Relaxed crystal structures

Mn2TiO4 (P4322), relaxed in r2SCANh:
{"group": "P4_322", "cell": {"a": 6.132, "c": 8.548}, "sites": [["Mn", "4a", 0, 0.2533, 0], ["Mn", "4c", 0.2513, 0.2513, 0.625], ["Ti", "4b", 0.5, 0.2442, 0], ["O", "8d", 0.0351, 0.2712, 0.2539], ["O", "8d", 0.2699, 0.4851, 0.0209]]}
